Relaxed structures from a DFT study of the reaction Br* + H* → HBr(g) (recombinative desorption) at two neighbouring rebonded atoms at a step's foot (Si-Br and Ge-H) on otherwise clean Si(001)-2×1 with rebonded SB steps

They can include metastable forms and reference structures, such as a clean host or a free molecule. Learned potentials proposed many of the starting structures, and made any amorphous part.

A slab (BrGeH65Si203), relaxed in r2SCAN+rVV10 with the first 128 atoms held:
270
Lattice="15.3748 0 0 0 30.7495 0 0 0 22.5" pbc="T T F"
H 1.922 0.789 6
H 5.766 0.789 6
H 9.609 0.789 6
H 13.453 0.789 6
H 1.922 3.055 6
H 5.766 3.055 6
H 9.609 3.055 6
H 13.453 3.055 6
H 1.922 4.633 6
H 5.766 4.633 6
H 9.609 4.633 6
H 13.453 4.633 6
H 1.922 6.899 6
H 5.766 6.899 6
H 9.609 6.899 6
H 13.453 6.899 6
H 1.922 8.476 6
H 5.766 8.476 6
H 9.609 8.476 6
H 13.453 8.476 6
H 1.922 10.742 6
H 5.766 10.742 6
H 9.609 10.742 6
H 13.453 10.742 6
H 1.922 12.32 6
H 5.766 12.32 6
H 9.609 12.32 6
H 13.453 12.32 6
H 1.922 14.586 6
H 5.766 14.586 6
H 9.609 14.586 6
H 13.453 14.586 6
H 1.922 16.164 6
H 5.766 16.164 6
H 9.609 16.164 6
H 13.453 16.164 6
H 1.922 18.43 6
H 5.766 18.43 6
H 9.609 18.43 6
H 13.453 18.43 6
H 1.922 20.007 6
H 5.766 20.007 6
H 9.609 20.007 6
H 13.453 20.007 6
H 1.922 22.273 6
H 5.766 22.273 6
H 9.609 22.273 6
H 13.453 22.273 6
H 1.922 23.851 6
H 5.766 23.851 6
H 9.609 23.851 6
H 13.453 23.851 6
H 1.922 26.117 6
H 5.766 26.117 6
H 9.609 26.117 6
H 13.453 26.117 6
H 1.922 27.695 6
H 5.766 27.695 6
H 9.609 27.695 6
H 13.453 27.695 6
H 1.922 29.961 6
H 5.766 29.961 6
H 9.609 29.961 6
H 13.453 29.961 6
Si 1.922 1.922 6.968
Si 5.766 1.922 6.968
Si 9.609 1.922 6.968
Si 13.453 1.922 6.968
Si 1.922 5.766 6.968
Si 5.766 5.766 6.968
Si 9.609 5.766 6.968
Si 13.453 5.766 6.968
Si 1.922 9.609 6.968
Si 5.766 9.609 6.968
Si 9.609 9.609 6.968
Si 13.453 9.609 6.968
Si 1.922 13.453 6.968
Si 5.766 13.453 6.968
Si 9.609 13.453 6.968
Si 13.453 13.453 6.968
Si 1.922 17.297 6.968
Si 5.766 17.297 6.968
Si 9.609 17.297 6.968
Si 13.453 17.297 6.968
Si 1.922 21.14 6.968
Si 5.766 21.14 6.968
Si 9.609 21.14 6.968
Si 13.453 21.14 6.968
Si 1.922 24.984 6.968
Si 5.766 24.984 6.968
Si 9.609 24.984 6.968
Si 13.453 24.984 6.968
Si 1.922 28.828 6.968
Si 5.766 28.828 6.968
Si 9.609 28.828 6.968
Si 13.453 28.828 6.968
Si 0 1.922 8.327
Si 3.844 1.922 8.327
Si 7.687 1.922 8.327
Si 11.531 1.922 8.327
Si 0 5.766 8.327
Si 3.844 5.766 8.327
Si 7.687 5.766 8.327
Si 11.531 5.766 8.327
Si 0 9.609 8.327
Si 3.844 9.609 8.327
Si 7.687 9.609 8.327
Si 11.531 9.609 8.327
Si 0 13.453 8.327
Si 3.844 13.453 8.327
Si 7.687 13.453 8.327
Si 11.531 13.453 8.327
Si 0 17.297 8.327
Si 3.844 17.297 8.327
Si 7.687 17.297 8.327
Si 11.531 17.297 8.327
Si 0 21.14 8.327
Si 3.844 21.14 8.327
Si 7.687 21.14 8.327
Si 11.531 21.14 8.327
Si 0 24.984 8.327
Si 3.844 24.984 8.327
Si 7.687 24.984 8.327
Si 11.531 24.984 8.327
Si 0 28.828 8.327
Si 3.844 28.828 8.327
Si 7.687 28.828 8.327
Si 11.531 28.828 8.327
Si 3.844 3.834 9.616
Si 11.532 3.833 9.616
Si 0 3.854 9.615
Si 7.689 3.853 9.616
Si 3.841 11.529 9.625
Si 7.687 11.527 9.612
Si 11.562 11.522 9.607
Si 15.354 11.515 9.622
Si 3.829 26.907 9.618
Si 7.638 26.922 9.618
Si 11.515 26.906 9.619
Si 15.326 26.923 9.619
Si 3.87 15.377 9.672
Si 7.669 15.378 9.672
Si 11.553 15.372 9.678
Si 15.356 15.372 9.679
Si 3.877 19.217 9.713
Si 7.652 19.218 9.717
Si 11.557 19.219 9.71
Si 15.345 19.221 9.714
Si 3.881 23.062 9.671
Si 7.683 23.06 9.676
Si 11.573 23.065 9.667
Si 15.369 23.061 9.673
Si 3.837 7.704 9.796
Si 7.686 7.708 9.777
Si 11.532 7.704 9.798
Si 15.373 7.71 9.784
Si 0.003 30.736 9.793
Si 3.845 30.724 9.783
Si 7.69 30.736 9.792
Si 11.533 30.723 9.783
Si 1.922 3.843 10.938
Si 5.767 3.843 10.939
Si 9.61 3.838 10.94
Si 13.454 3.843 10.94
Si 1.908 11.496 10.921
Si 9.631 11.464 10.865
Si 5.766 11.583 10.939
Si 1.887 26.945 10.887
Si 9.572 26.935 10.887
Si 13.454 11.545 10.959
Si 9.607 15.349 10.97
Si 1.931 15.356 10.967
Si 1.926 19.219 11.011
Si 9.607 19.215 11.012
Si 1.941 23.08 10.964
Si 9.637 23.075 10.958
Si 5.726 26.866 10.97
Si 13.413 26.867 10.971
Si 5.771 15.428 11.078
Si 13.455 15.387 11.088
Si 5.785 23.024 11.08
Si 13.474 23.031 11.078
Si 1.915 7.734 11.237
Si 5.769 7.737 11.221
Si 9.592 7.718 11.226
Si 13.46 7.756 11.234
Si 5.761 19.216 11.194
Si 13.447 19.226 11.178
Si 1.932 30.702 11.227
Si 5.763 30.686 11.225
Si 9.618 30.698 11.227
Si 13.45 30.687 11.226
Si 1.908 13.399 12.231
Si 9.617 13.36 12.181
Si 1.915 25.05 12.204
Si 9.605 25.04 12.208
Si 5.789 13.461 12.337
Si 1.936 17.267 12.313
Si 9.6 17.261 12.322
Si 1.94 21.171 12.314
Si 9.628 21.168 12.307
Si 13.461 13.419 12.365
Si 5.792 24.983 12.356
Si 13.479 24.987 12.362
Si 2.029 2.01 12.456
Si 5.664 2.001 12.453
Si 9.718 2.004 12.459
Si 13.35 2.001 12.455
Si 1.81 5.674 12.46
Si 5.873 5.68 12.462
Si 9.498 5.668 12.461
Si 13.558 5.686 12.453
Si 5.779 9.824 12.508
Si 9.573 9.792 12.491
Si 13.541 9.828 12.529
Si 13.453 17.257 12.538
Si 1.843 28.645 12.538
Si 9.526 28.639 12.537
Si 1.813 9.779 12.582
Si 5.767 17.259 12.583
Si 5.757 21.182 12.563
Si 13.439 21.189 12.56
Si 5.869 28.625 12.552
Si 13.556 28.627 12.552
Si -0.001 2.901 13.192
Si 7.689 2.898 13.192
Si 3.842 4.786 13.19
Si 11.533 4.783 13.189
Si 3.848 27.733 13.347
Si 11.534 27.732 13.34
Si 3.795 10.721 13.396
Si 0.024 12.914 13.628
Si 11.494 12.996 13.595
Si 7.755 13.12 13.583
Si 3.814 13.165 13.577
Si 3.804 25.278 13.572
Si 11.49 25.288 13.577
Si 0.039 25.507 13.614
Si 7.725 25.483 13.616
Ge 11.526 10.472 13.738
Si 7.69 10.626 13.702
Si 0.095 17.126 13.8
Si 3.735 17.109 13.834
Si 7.798 17.124 13.848
Si 11.439 17.169 13.807
Si 0.098 21.317 13.798
Si 3.736 21.338 13.837
Si 7.796 21.26 13.789
Si 11.425 21.421 13.837
Si 3.848 2.558 13.9
Si 11.536 2.554 13.904
Si 7.685 5.124 13.914
Si 15.368 5.128 13.907
Si 15.362 10.424 13.978
Si 0.029 27.997 13.985
Si 7.715 27.982 13.984
Si 0.943 14.934 14.403
Si 10.565 15.004 14.446
Si 0.969 23.497 14.408
Si 8.635 23.465 14.417
Si 0.924 19.222 14.548
Si 10.655 19.288 14.554
Si 3.146 19.222 14.805
Si 8.433 19.214 14.836
Si 3.175 15.028 15
Si 8.344 15.031 14.965
Si 3.192 23.417 15.025
Si 10.865 23.456 15.069
H 11.491 10.001 15.199
Br 7.704 9.823 15.803

A slab (BrGeH65Si203), relaxed in r2SCAN+rVV10 with the first 128 atoms held:
270
Lattice="15.3748 0 0 0 30.7495 0 0 0 22.5" pbc="T T F"
H 1.922 0.789 6
H 5.766 0.789 6
H 9.609 0.789 6
H 13.453 0.789 6
H 1.922 3.055 6
H 5.766 3.055 6
H 9.609 3.055 6
H 13.453 3.055 6
H 1.922 4.633 6
H 5.766 4.633 6
H 9.609 4.633 6
H 13.453 4.633 6
H 1.922 6.899 6
H 5.766 6.899 6
H 9.609 6.899 6
H 13.453 6.899 6
H 1.922 8.476 6
H 5.766 8.476 6
H 9.609 8.476 6
H 13.453 8.476 6
H 1.922 10.742 6
H 5.766 10.742 6
H 9.609 10.742 6
H 13.453 10.742 6
H 1.922 12.32 6
H 5.766 12.32 6
H 9.609 12.32 6
H 13.453 12.32 6
H 1.922 14.586 6
H 5.766 14.586 6
H 9.609 14.586 6
H 13.453 14.586 6
H 1.922 16.164 6
H 5.766 16.164 6
H 9.609 16.164 6
H 13.453 16.164 6
H 1.922 18.43 6
H 5.766 18.43 6
H 9.609 18.43 6
H 13.453 18.43 6
H 1.922 20.007 6
H 5.766 20.007 6
H 9.609 20.007 6
H 13.453 20.007 6
H 1.922 22.273 6
H 5.766 22.273 6
H 9.609 22.273 6
H 13.453 22.273 6
H 1.922 23.851 6
H 5.766 23.851 6
H 9.609 23.851 6
H 13.453 23.851 6
H 1.922 26.117 6
H 5.766 26.117 6
H 9.609 26.117 6
H 13.453 26.117 6
H 1.922 27.695 6
H 5.766 27.695 6
H 9.609 27.695 6
H 13.453 27.695 6
H 1.922 29.961 6
H 5.766 29.961 6
H 9.609 29.961 6
H 13.453 29.961 6
Si 1.922 1.922 6.968
Si 5.766 1.922 6.968
Si 9.609 1.922 6.968
Si 13.453 1.922 6.968
Si 1.922 5.766 6.968
Si 5.766 5.766 6.968
Si 9.609 5.766 6.968
Si 13.453 5.766 6.968
Si 1.922 9.609 6.968
Si 5.766 9.609 6.968
Si 9.609 9.609 6.968
Si 13.453 9.609 6.968
Si 1.922 13.453 6.968
Si 5.766 13.453 6.968
Si 9.609 13.453 6.968
Si 13.453 13.453 6.968
Si 1.922 17.297 6.968
Si 5.766 17.297 6.968
Si 9.609 17.297 6.968
Si 13.453 17.297 6.968
Si 1.922 21.14 6.968
Si 5.766 21.14 6.968
Si 9.609 21.14 6.968
Si 13.453 21.14 6.968
Si 1.922 24.984 6.968
Si 5.766 24.984 6.968
Si 9.609 24.984 6.968
Si 13.453 24.984 6.968
Si 1.922 28.828 6.968
Si 5.766 28.828 6.968
Si 9.609 28.828 6.968
Si 13.453 28.828 6.968
Si 0 1.922 8.327
Si 3.844 1.922 8.327
Si 7.687 1.922 8.327
Si 11.531 1.922 8.327
Si 0 5.766 8.327
Si 3.844 5.766 8.327
Si 7.687 5.766 8.327
Si 11.531 5.766 8.327
Si 0 9.609 8.327
Si 3.844 9.609 8.327
Si 7.687 9.609 8.327
Si 11.531 9.609 8.327
Si 0 13.453 8.327
Si 3.844 13.453 8.327
Si 7.687 13.453 8.327
Si 11.531 13.453 8.327
Si 0 17.297 8.327
Si 3.844 17.297 8.327
Si 7.687 17.297 8.327
Si 11.531 17.297 8.327
Si 0 21.14 8.327
Si 3.844 21.14 8.327
Si 7.687 21.14 8.327
Si 11.531 21.14 8.327
Si 0 24.984 8.327
Si 3.844 24.984 8.327
Si 7.687 24.984 8.327
Si 11.531 24.984 8.327
Si 0 28.828 8.327
Si 3.844 28.828 8.327
Si 7.687 28.828 8.327
Si 11.531 28.828 8.327
Si -0.001 3.834 9.616
Si 7.687 3.833 9.617
Si 3.844 3.854 9.616
Si 11.529 3.853 9.615
Si 0.003 11.53 9.626
Si 3.864 11.515 9.621
Si 7.656 11.524 9.605
Si 11.535 11.525 9.615
Si 0.015 26.908 9.617
Si 3.893 26.923 9.619
Si 7.702 26.906 9.619
Si 11.581 26.922 9.618
Si 3.862 15.372 9.679
Si 7.665 15.373 9.678
Si 11.55 15.377 9.672
Si 15.349 15.377 9.671
Si 3.873 19.221 9.714
Si 7.661 19.219 9.71
Si 11.565 19.218 9.717
Si 15.341 19.216 9.713
Si 3.849 23.061 9.673
Si 7.645 23.065 9.668
Si 11.535 23.06 9.676
Si 15.337 23.062 9.671
Si 0.008 7.705 9.796
Si 3.847 7.71 9.784
Si 7.686 7.703 9.795
Si 11.533 7.709 9.779
Si 3.841 30.736 9.793
Si 7.686 30.724 9.783
Si 11.529 30.736 9.792
Si 15.373 30.724 9.783
Si 1.921 3.843 10.938
Si 5.765 3.844 10.942
Si 9.61 3.838 10.94
Si 13.45 3.843 10.938
Si 1.936 11.495 10.919
Si 9.585 11.464 10.863
Si 13.456 11.577 10.944
Si 1.957 26.944 10.886
Si 9.646 26.936 10.887
Si 5.766 11.549 10.957
Si 9.612 15.349 10.97
Si 1.913 15.356 10.967
Si 1.917 19.219 11.011
Si 9.61 19.215 11.013
Si 1.903 23.079 10.963
Si 9.581 23.076 10.96
Si 5.805 26.866 10.972
Si 13.493 26.867 10.969
Si 5.763 15.39 11.088
Si 13.448 15.424 11.079
Si 5.744 23.032 11.078
Si 13.434 23.024 11.079
Si 1.932 7.736 11.237
Si 9.621 7.715 11.223
Si 13.452 7.738 11.221
Si 5.761 7.757 11.233
Si 5.77 19.228 11.178
Si 13.456 19.214 11.194
Si 1.912 30.701 11.228
Si 5.769 30.688 11.226
Si 9.601 30.699 11.227
Si 13.456 30.686 11.225
Si 1.937 13.398 12.23
Si 9.605 13.36 12.18
Si 1.926 25.049 12.203
Si 9.614 25.041 12.208
Si 13.43 13.458 12.341
Si 1.906 17.267 12.313
Si 9.617 17.261 12.323
Si 1.902 21.171 12.314
Si 9.589 21.167 12.311
Si 5.753 13.421 12.364
Si 5.737 24.987 12.364
Si 13.428 24.984 12.353
Si 1.815 2.009 12.456
Si 5.868 2.001 12.456
Si 9.502 2.005 12.459
Si 13.553 2.001 12.452
Si 2.033 5.675 12.459
Si 5.663 5.689 12.454
Si 9.722 5.668 12.461
Si 13.345 5.679 12.459
Si 5.69 9.83 12.531
Si 9.62 9.788 12.485
Si 13.452 9.821 12.511
Si 5.762 17.259 12.537
Si 1.998 28.644 12.536
Si 9.694 28.64 12.535
Si 2.05 9.78 12.583
Si 13.451 17.256 12.584
Si 5.776 21.191 12.561
Si 13.463 21.181 12.56
Si 5.662 28.627 12.551
Si 13.351 28.625 12.552
Si 3.844 2.899 13.193
Si 11.53 2.901 13.193
Si 0.001 4.787 13.189
Si 7.687 4.789 13.192
Si 7.685 27.735 13.338
Si 0.064 10.717 13.393
Si 15.369 27.732 13.35
Si 3.819 12.915 13.63
Si 7.723 12.982 13.586
Si 11.462 13.134 13.59
Si 0.033 13.162 13.578
Si 0.039 25.277 13.573
Si 7.729 25.291 13.576
Si 3.801 25.505 13.614
Si 11.496 25.487 13.614
Si 7.688 10.487 13.664
Ge 11.518 10.608 13.772
Si 0.109 17.107 13.835
Si 3.747 17.126 13.8
Si 11.42 17.121 13.848
Si 7.777 17.169 13.805
Si 0.106 21.337 13.838
Si 3.743 21.32 13.8
Si 11.426 21.264 13.787
Si 7.789 21.421 13.84
Si 7.684 2.559 13.9
Si 15.369 2.559 13.896
Si 3.85 5.126 13.9
Si 11.534 5.129 13.918
Si 3.869 10.423 13.992
Si 3.814 27.993 13.979
Si 11.504 27.985 13.983
Si 2.897 14.934 14.401
Si 8.648 14.997 14.442
Si 2.862 23.497 14.407
Si 10.593 23.468 14.417
Si 2.913 19.222 14.542
Si 8.553 19.289 14.557
Si 0.693 19.221 14.812
Si 10.777 19.215 14.816
Si 0.668 15.026 15.008
Si 10.868 15.036 14.967
Si 0.641 23.417 15.034
Si 8.362 23.457 15.056
H 11.521 10.052 15.202
Br 7.742 9.718 15.777

A slab (BrGeH65Si203), relaxed in r2SCAN+rVV10 with the first 128 atoms held:
270
Lattice="15.3748 0 0 0 30.7495 0 0 0 22.5" pbc="T T F"
H 1.922 0.789 6
H 5.766 0.789 6
H 9.609 0.789 6
H 13.453 0.789 6
H 1.922 3.055 6
H 5.766 3.055 6
H 9.609 3.055 6
H 13.453 3.055 6
H 1.922 4.633 6
H 5.766 4.633 6
H 9.609 4.633 6
H 13.453 4.633 6
H 1.922 6.899 6
H 5.766 6.899 6
H 9.609 6.899 6
H 13.453 6.899 6
H 1.922 8.476 6
H 5.766 8.476 6
H 9.609 8.476 6
H 13.453 8.476 6
H 1.922 10.742 6
H 5.766 10.742 6
H 9.609 10.742 6
H 13.453 10.742 6
H 1.922 12.32 6
H 5.766 12.32 6
H 9.609 12.32 6
H 13.453 12.32 6
H 1.922 14.586 6
H 5.766 14.586 6
H 9.609 14.586 6
H 13.453 14.586 6
H 1.922 16.164 6
H 5.766 16.164 6
H 9.609 16.164 6
H 13.453 16.164 6
H 1.922 18.43 6
H 5.766 18.43 6
H 9.609 18.43 6
H 13.453 18.43 6
H 1.922 20.007 6
H 5.766 20.007 6
H 9.609 20.007 6
H 13.453 20.007 6
H 1.922 22.273 6
H 5.766 22.273 6
H 9.609 22.273 6
H 13.453 22.273 6
H 1.922 23.851 6
H 5.766 23.851 6
H 9.609 23.851 6
H 13.453 23.851 6
H 1.922 26.117 6
H 5.766 26.117 6
H 9.609 26.117 6
H 13.453 26.117 6
H 1.922 27.695 6
H 5.766 27.695 6
H 9.609 27.695 6
H 13.453 27.695 6
H 1.922 29.961 6
H 5.766 29.961 6
H 9.609 29.961 6
H 13.453 29.961 6
Si 1.922 1.922 6.968
Si 5.766 1.922 6.968
Si 9.609 1.922 6.968
Si 13.453 1.922 6.968
Si 1.922 5.766 6.968
Si 5.766 5.766 6.968
Si 9.609 5.766 6.968
Si 13.453 5.766 6.968
Si 1.922 9.609 6.968
Si 5.766 9.609 6.968
Si 9.609 9.609 6.968
Si 13.453 9.609 6.968
Si 1.922 13.453 6.968
Si 5.766 13.453 6.968
Si 9.609 13.453 6.968
Si 13.453 13.453 6.968
Si 1.922 17.297 6.968
Si 5.766 17.297 6.968
Si 9.609 17.297 6.968
Si 13.453 17.297 6.968
Si 1.922 21.14 6.968
Si 5.766 21.14 6.968
Si 9.609 21.14 6.968
Si 13.453 21.14 6.968
Si 1.922 24.984 6.968
Si 5.766 24.984 6.968
Si 9.609 24.984 6.968
Si 13.453 24.984 6.968
Si 1.922 28.828 6.968
Si 5.766 28.828 6.968
Si 9.609 28.828 6.968
Si 13.453 28.828 6.968
Si 0 1.922 8.327
Si 3.844 1.922 8.327
Si 7.687 1.922 8.327
Si 11.531 1.922 8.327
Si 0 5.766 8.327
Si 3.844 5.766 8.327
Si 7.687 5.766 8.327
Si 11.531 5.766 8.327
Si 0 9.609 8.327
Si 3.844 9.609 8.327
Si 7.687 9.609 8.327
Si 11.531 9.609 8.327
Si 0 13.453 8.327
Si 3.844 13.453 8.327
Si 7.687 13.453 8.327
Si 11.531 13.453 8.327
Si 0 17.297 8.327
Si 3.844 17.297 8.327
Si 7.687 17.297 8.327
Si 11.531 17.297 8.327
Si 0 21.14 8.327
Si 3.844 21.14 8.327
Si 7.687 21.14 8.327
Si 11.531 21.14 8.327
Si 0 24.984 8.327
Si 3.844 24.984 8.327
Si 7.687 24.984 8.327
Si 11.531 24.984 8.327
Si 0 28.828 8.327
Si 3.844 28.828 8.327
Si 7.687 28.828 8.327
Si 11.531 28.828 8.327
Si 0 3.834 9.616
Si 7.687 3.833 9.616
Si 3.845 3.854 9.615
Si 11.529 3.853 9.615
Si -0.001 11.53 9.625
Si 3.863 11.514 9.621
Si 7.655 11.523 9.604
Si 11.533 11.525 9.615
Si 0.014 26.907 9.617
Si 3.893 26.923 9.619
Si 7.702 26.907 9.618
Si 11.58 26.922 9.618
Si 3.864 15.372 9.679
Si 7.668 15.373 9.679
Si 11.552 15.377 9.672
Si 15.351 15.376 9.672
Si 3.872 19.221 9.714
Si 7.66 19.219 9.709
Si 11.562 19.218 9.717
Si 15.338 19.216 9.714
Si 3.851 23.061 9.674
Si 7.648 23.065 9.668
Si 11.535 23.06 9.676
Si 15.338 23.063 9.671
Si 0.008 7.704 9.795
Si 3.848 7.71 9.783
Si 7.686 7.702 9.795
Si 11.532 7.708 9.779
Si 3.841 30.737 9.793
Si 7.686 30.724 9.783
Si 11.529 30.737 9.793
Si 15.373 30.724 9.783
Si 1.923 3.843 10.938
Si 5.766 3.845 10.941
Si 9.609 3.839 10.94
Si 13.451 3.843 10.938
Si 1.933 11.497 10.917
Si 9.583 11.463 10.863
Si 13.454 11.578 10.945
Si 1.956 26.946 10.885
Si 9.645 26.941 10.886
Si 5.766 11.549 10.956
Si 9.615 15.349 10.971
Si 1.915 15.355 10.968
Si 1.915 19.218 11.011
Si 9.607 19.215 11.013
Si 1.904 23.08 10.963
Si 9.584 23.077 10.962
Si 5.805 26.87 10.971
Si 13.493 26.867 10.97
Si 5.765 15.39 11.088
Si 13.45 15.421 11.078
Si 5.747 23.031 11.078
Si 13.434 23.025 11.079
Si 1.933 7.733 11.234
Si 9.62 7.715 11.223
Si 13.452 7.736 11.22
Si 5.761 7.754 11.233
Si 5.77 19.226 11.176
Si 13.452 19.214 11.196
Si 1.912 30.704 11.227
Si 5.769 30.691 11.226
Si 9.6 30.703 11.227
Si 13.456 30.689 11.226
Si 1.938 13.398 12.231
Si 9.605 13.359 12.179
Si 9.611 25.045 12.206
Si 1.928 25.05 12.204
Si 13.424 13.457 12.344
Si 1.908 17.266 12.313
Si 9.619 17.265 12.324
Si 1.901 21.171 12.312
Si 9.588 21.166 12.312
Si 5.757 13.421 12.363
Si 5.739 24.988 12.359
Si 13.425 24.984 12.355
Si 1.816 2.011 12.457
Si 5.871 2.004 12.456
Si 9.499 2.008 12.461
Si 13.555 2.003 12.455
Si 2.036 5.675 12.46
Si 5.662 5.687 12.456
Si 9.719 5.668 12.462
Si 13.345 5.679 12.459
Si 5.693 9.828 12.529
Si 9.619 9.787 12.485
Si 13.449 9.819 12.51
Si 5.765 17.259 12.537
Si 2.001 28.646 12.535
Si 9.691 28.645 12.533
Si 2.048 9.778 12.577
Si 13.45 17.252 12.583
Si 5.778 21.188 12.558
Si 13.464 21.183 12.561
Si 5.662 28.632 12.551
Si 13.35 28.627 12.551
Si 3.846 2.903 13.193
Si 11.529 2.9 13.193
Si 0.003 4.79 13.19
Si 7.686 4.784 13.195
Si 7.684 27.737 13.338
Si 15.37 27.732 13.342
Si 0.063 10.714 13.389
Si 3.822 12.918 13.628
Si 7.724 12.982 13.587
Si 11.456 13.133 13.595
Si 0.03 13.161 13.577
Si 0.038 25.279 13.571
Si 7.725 25.292 13.575
Si 3.805 25.508 13.614
Si 11.492 25.495 13.613
Si 7.689 10.487 13.664
Ge 11.516 10.608 13.772
Si 0.108 17.114 13.834
Si 3.75 17.13 13.799
Si 7.78 17.17 13.804
Si 0.108 21.335 13.837
Si 3.745 21.32 13.793
Si 11.427 21.286 13.786
Si 7.791 21.404 13.838
Si 7.683 2.554 13.912
Si 15.372 2.563 13.902
Si 3.851 5.131 13.909
Si 11.534 5.127 13.915
Si 11.423 17.087 13.85
Si 3.869 10.428 13.977
Si 3.813 27.998 13.983
Si 11.5 27.988 13.979
Si 2.907 14.938 14.404
Si 8.654 14.993 14.447
Si 2.875 23.499 14.407
Si 10.572 23.482 14.411
Si 2.912 19.226 14.54
Si 8.509 19.277 14.619
Si 10.737 19.205 14.704
Si 0.692 19.223 14.822
Si 0.674 15.03 14.989
Si 10.872 15.019 15.006
Si 0.651 23.417 15.026
Si 8.344 23.452 15.056
H 11.52 10.048 15.201
Br 7.735 9.723 15.779
